Relaxed structures from a DFT study of N on C's site next to P on C's site in SiC (P63mc); 4H polytype

They can include metastable forms, forms that only their symmetry keeps from distorting, and reference structures, such as a clean host or a free molecule. Many lattices were held, and may come from another functional. Learned potentials proposed many of the starting structures, and made any amorphous part.

A supercell with the defect (46 C, 1 N, 1 P and 48 Si atoms), relaxed in r2SCAN:
96
Lattice="9.2337 5.3311 0 -9.2337 5.3311 0 0 5.3311 10.0772" pbc="T T T"
Si -6.117 5.328 0.001
Si -3.061 5.344 0.026
Si -0.017 5.344 0.024
Si 3.039 5.328 0
Si -4.637 7.982 0.001
Si -1.54 8.001 0.002
Si 1.559 7.985 0.002
Si 5.975 5.236 0.077
Si 0.179 10.57 0.077
Si -1.54 3.181 0.207
C 1.499 2.664 1.891
C -6.157 5.33 1.892
C 3.08 5.329 1.891
C 6.131 5.311 1.933
C -3.129 5.365 1.911
C 0.05 5.369 1.907
C -4.637 8.002 1.893
C -1.54 7.995 1.891
C 1.557 8.004 1.893
C 4.653 7.994 1.891
C 0.023 10.643 1.932
N -1.541 2.566 2.026
Si -1.538 4.483 2.364
Si 4.591 4.429 2.546
Si -4.621 4.453 2.524
Si 1.544 4.454 2.523
Si -6.169 7.099 2.525
Si -3.097 7.114 2.528
Si 0.019 7.117 2.529
Si 3.088 7.099 2.524
Si -1.538 9.764 2.522
Si 1.564 9.763 2.547
Si 0.009 1.739 2.562
Si 6.148 7.069 2.561
C -1.537 4.429 4.342
C 1.551 4.432 4.409
C -6.159 7.099 4.416
C -3.078 7.112 4.413
C 0 7.112 4.413
C 3.08 7.099 4.416
C 6.152 7.105 4.427
C -4.621 9.764 4.43
C -1.537 9.785 4.404
C 1.545 9.764 4.431
C 4.607 9.762 4.41
C 0.004 12.435 4.429
Si -3.077 5.316 4.987
Si 0 5.316 4.988
Si 3.078 5.325 5.046
Si -7.688 7.995 5.046
Si -4.62 7.987 5.041
Si -1.539 8.015 5.01
Si 1.542 7.988 5.042
Si 4.611 7.995 5.045
Si 7.695 8.012 5.028
Si -3.079 10.659 5.046
Si 0.002 10.659 5.048
Si 3.078 10.657 5.046
C 0.012 5.323 6.884
C -4.619 7.991 6.924
C -1.54 8.032 6.882
C 1.54 7.991 6.924
C 4.613 7.999 6.929
C -6.153 10.66 6.93
C -3.077 10.668 6.927
C -0.001 10.668 6.928
C 3.073 10.66 6.93
C 6.143 10.653 6.883
C -1.539 13.337 6.923
C 1.541 13.33 6.93
Si -1.541 6.238 7.359
Si 1.543 6.217 7.549
Si 4.61 11.548 7.549
Si -6.152 8.885 7.563
Si -3.087 8.893 7.552
Si 0.005 8.892 7.553
Si 3.072 8.885 7.562
Si 6.152 8.887 7.55
Si -4.616 11.555 7.566
Si -1.54 11.56 7.561
Si 1.536 11.556 7.567
Si 0.001 14.218 7.551
C -3.143 8.93 9.425
C 0.064 8.93 9.424
C -1.54 11.576 9.449
C 1.586 6.219 9.452
P -1.543 6.37 9.532
C -6.152 8.888 9.458
C 3.071 8.888 9.457
C 6.134 8.861 9.453
C 4.568 11.549 9.451
C -4.61 11.563 9.454
C 1.529 11.565 9.456
C 0.018 14.195 9.453
Si -4.618 8.001 10.071
Si 1.537 8.001 10.071

A supercell with the defect (46 C, 1 N, 1 P and 48 Si atoms), relaxed in HSE06:
96
Lattice="9.2337 5.3311 0 -9.2337 5.3311 0 0 5.3311 10.0772" pbc="T T T"
Si -6.117 5.328 0
Si -3.064 5.346 0.025
Si -0.013 5.347 0.023
Si 3.039 5.328 -0.001
Si -4.637 7.982 0.001
Si -1.54 8.001 0.001
Si 1.559 7.985 0.002
Si 5.974 5.236 0.077
Si 0.179 10.57 0.076
Si -1.54 3.189 0.215
C 1.499 2.664 1.892
C -6.158 5.33 1.892
C 3.081 5.329 1.89
C 6.131 5.31 1.933
C -3.131 5.366 1.911
C 0.051 5.37 1.907
C -4.637 8.003 1.893
C -1.54 7.995 1.892
C 1.557 8.005 1.893
C 4.654 7.993 1.891
C 0.024 10.642 1.932
N -1.541 2.561 2.03
Si -1.538 4.482 2.36
Si 4.591 4.429 2.547
Si -4.621 4.452 2.524
Si 1.545 4.453 2.523
Si -6.17 7.099 2.525
Si -3.097 7.114 2.528
Si 0.019 7.118 2.529
Si 3.089 7.099 2.524
Si -1.538 9.764 2.522
Si 1.564 9.763 2.548
Si 0.007 1.739 2.562
Si 6.149 7.069 2.561
C -1.537 4.429 4.339
C 1.551 4.431 4.409
C -6.159 7.098 4.416
C -3.078 7.112 4.413
C 0 7.112 4.413
C 3.08 7.099 4.416
C 6.152 7.104 4.428
C -4.621 9.764 4.431
C -1.538 9.786 4.404
C 1.545 9.764 4.432
C 4.606 9.762 4.409
C 0.004 12.435 4.429
Si -3.076 5.315 4.985
Si -0.001 5.316 4.985
Si 3.078 5.325 5.046
Si -7.688 7.995 5.045
Si -4.62 7.987 5.041
Si -1.539 8.016 5.009
Si 1.542 7.987 5.042
Si 4.61 7.995 5.045
Si 7.695 8.011 5.028
Si -3.079 10.659 5.046
Si 0.002 10.659 5.048
Si 3.078 10.656 5.046
C 0.012 5.322 6.884
C -4.619 7.99 6.924
C -1.54 8.032 6.882
C 1.539 7.991 6.924
C 4.613 7.999 6.929
C -6.153 10.66 6.931
C -3.077 10.668 6.927
C -0.001 10.668 6.929
C 3.073 10.66 6.931
C 6.142 10.653 6.882
C -1.539 13.336 6.923
C 1.542 13.33 6.93
Si -1.541 6.238 7.356
Si 1.543 6.217 7.549
Si 6.152 8.887 7.55
Si 4.611 11.548 7.549
Si -6.152 8.885 7.562
Si -3.086 8.892 7.552
Si 0.005 8.892 7.553
Si 3.072 8.885 7.562
Si -4.616 11.555 7.566
Si -1.54 11.559 7.561
Si 1.536 11.556 7.566
Si 0.001 14.218 7.551
C -3.142 8.93 9.426
C 0.063 8.931 9.426
C -1.539 11.574 9.45
C 1.586 6.218 9.452
P -1.543 6.374 9.533
C -6.152 8.888 9.458
C 3.071 8.888 9.457
C 6.134 8.861 9.453
C 4.568 11.549 9.451
C -4.61 11.563 9.453
C 1.531 11.566 9.455
C 0.019 14.195 9.453
Si -4.617 8.001 10.071
Si 1.537 8.001 10.071

A supercell with the defect (46 C, 1 N, 1 P and 48 Si atoms), relaxed in PBEsol:
96
Lattice="9.2337 5.3311 0 -9.2337 5.3311 0 0 5.3311 10.0772" pbc="T T T"
Si -4.621 2.676 -0.001
Si 1.54 2.676 -0.001
Si 4.592 2.658 0.006
Si -6.12 5.326 0.007
Si 3.04 5.327 0.007
Si -3.079 5.362 0.014
Si 0 5.361 0.012
Si -1.542 8.007 0.004
Si 1.561 7.993 0.006
Si -1.543 3.066 0.141
Si 5.942 5.214 0.091
Si 0.205 10.554 0.089
C 1.505 2.666 1.891
C -6.156 5.333 1.892
C -3.099 5.34 1.9
C 0.019 5.347 1.896
C 3.075 5.332 1.892
C 6.135 5.319 1.935
C -4.635 7.996 1.895
C -1.542 7.995 1.893
C 1.55 8.001 1.895
C 4.646 7.995 1.891
C 0.016 10.657 1.934
N -1.54 2.669 1.974
Si 4.591 4.432 2.541
Si -4.62 4.452 2.515
Si -1.535 4.505 2.484
Si 1.543 4.454 2.513
Si -6.17 7.096 2.528
Si -3.092 7.104 2.524
Si 0.012 7.11 2.526
Si 3.087 7.098 2.526
Si -1.538 9.771 2.514
Si 1.563 9.769 2.541
Si 0.011 1.751 2.556
Si 6.145 7.077 2.551
C -1.534 4.43 4.382
C 1.553 4.43 4.404
C -6.157 7.097 4.417
C -3.076 7.105 4.411
C 0.003 7.105 4.411
C 3.083 7.098 4.417
C 6.16 7.108 4.419
C -4.617 9.761 4.428
C -1.534 9.781 4.399
C 1.547 9.762 4.428
C 4.61 9.761 4.404
C 0.001 12.438 4.423
Si -3.087 5.319 5
Si 0.015 5.32 5.001
Si 3.082 5.325 5.043
Si -7.686 7.994 5.042
Si -4.618 7.986 5.039
Si -1.537 8.012 5.003
Si 1.544 7.987 5.04
Si 4.613 7.994 5.041
Si 7.697 7.999 5.042
Si -3.076 10.658 5.038
Si 0.004 10.657 5.041
Si 3.079 10.656 5.044
C 0.017 5.321 6.891
C -4.616 7.993 6.928
C -1.54 8.034 6.882
C 1.536 7.993 6.928
C 4.613 7.999 6.926
C -6.154 10.661 6.929
C -3.077 10.67 6.925
C -0.001 10.669 6.928
C 3.074 10.661 6.93
C 6.138 10.652 6.889
C -1.539 13.335 6.929
C 1.542 13.331 6.928
Si -1.541 6.238 7.344
Si 1.545 6.22 7.554
Si -6.153 8.886 7.562
Si -3.084 8.896 7.551
Si 0.001 8.894 7.553
Si 3.072 8.886 7.562
Si 6.15 8.884 7.554
Si -4.618 11.557 7.562
Si -1.54 11.559 7.563
Si 1.538 11.558 7.564
Si 4.609 11.551 7.555
Si 0.003 14.216 7.555
C -3.128 8.939 9.439
C 0.046 8.936 9.442
C 6.132 8.852 9.45
C 1.587 6.229 9.452
P -1.55 6.315 9.524
C -6.151 8.892 9.455
C 3.068 8.892 9.454
C -4.617 11.567 9.453
C -1.541 11.573 9.454
C 1.532 11.571 9.454
C 4.563 11.559 9.452
C 0.016 14.19 9.451

A supercell with the defect (46 C, 1 N, 1 P and 48 Si atoms), relaxed in RPBE:
96
Lattice="9.2337 5.3311 0 -9.2337 5.3311 0 0 5.3311 10.0772" pbc="T T T"
Si 4.596 2.655 0.003
Si -6.118 5.327 0.003
Si -0.011 5.35 0.019
Si 3.04 5.327 0.002
Si -3.066 5.35 0.021
Si -1.541 8.003 0.002
Si 1.559 7.989 0.003
Si 5.963 5.228 0.081
Si 0.189 10.564 0.081
Si -1.541 3.15 0.185
C 1.502 2.665 1.891
C -6.156 5.331 1.891
C 3.079 5.329 1.89
C 6.134 5.314 1.934
C -3.118 5.354 1.908
C 0.038 5.359 1.903
C -4.636 7.999 1.893
C -1.541 7.994 1.892
C 1.554 8.003 1.894
C 4.65 7.993 1.891
C 0.02 10.647 1.933
N -1.541 2.607 2.009
Si -1.537 4.492 2.418
Si 4.591 4.43 2.543
Si -4.621 4.452 2.521
Si 1.545 4.453 2.52
Si -6.169 7.097 2.526
Si -3.096 7.11 2.527
Si 0.017 7.114 2.528
Si 3.087 7.098 2.524
Si -1.538 9.767 2.519
Si 1.564 9.765 2.544
Si 0.011 1.742 2.561
Si 6.145 7.07 2.559
C -1.536 4.43 4.356
C 1.552 4.43 4.408
C -6.159 7.098 4.415
C -3.077 7.109 4.412
C 0 7.109 4.413
C 3.081 7.098 4.415
C 6.154 7.106 4.426
C -4.62 9.763 4.429
C -1.536 9.784 4.402
C 1.546 9.763 4.429
C 4.608 9.762 4.408
C 0.003 12.437 4.428
Si -3.08 5.317 4.992
Si 0.005 5.318 4.993
Si 3.079 5.325 5.045
Si -7.687 7.994 5.045
Si -4.62 7.986 5.039
Si -1.539 8.014 5.008
Si 1.542 7.987 5.04
Si 4.611 7.994 5.044
Si 7.696 8.007 5.034
Si -3.078 10.658 5.043
Si 0.003 10.658 5.045
Si 3.078 10.656 5.045
C 0.014 5.322 6.888
C -4.618 7.991 6.924
C -1.54 8.034 6.882
C 1.538 7.991 6.924
C 4.613 7.999 6.929
C -6.153 10.66 6.93
C -3.077 10.669 6.926
C -0.001 10.669 6.928
C 3.073 10.661 6.931
C 6.14 10.652 6.886
C -1.539 13.336 6.925
C 1.542 13.331 6.93
Si -1.541 6.238 7.355
Si 1.544 6.218 7.551
Si -6.152 8.885 7.562
Si -3.086 8.893 7.55
Si 0.004 8.893 7.551
Si 3.072 8.885 7.562
Si 6.152 8.886 7.552
Si 4.61 11.549 7.551
Si -4.617 11.555 7.565
Si -1.54 11.559 7.561
Si 1.537 11.557 7.566
Si 0.002 14.217 7.553
C -3.141 8.932 9.427
C 0.061 8.931 9.427
C -1.54 11.575 9.45
C 1.588 6.223 9.45
P -1.545 6.36 9.534
C -6.152 8.89 9.457
C 3.071 8.889 9.455
C 6.135 8.858 9.45
C -4.611 11.565 9.454
C 1.529 11.568 9.456
C 4.566 11.554 9.45
C 0.016 14.193 9.451
Si -4.62 8.002 10.073
Si 1.539 8.003 10.073
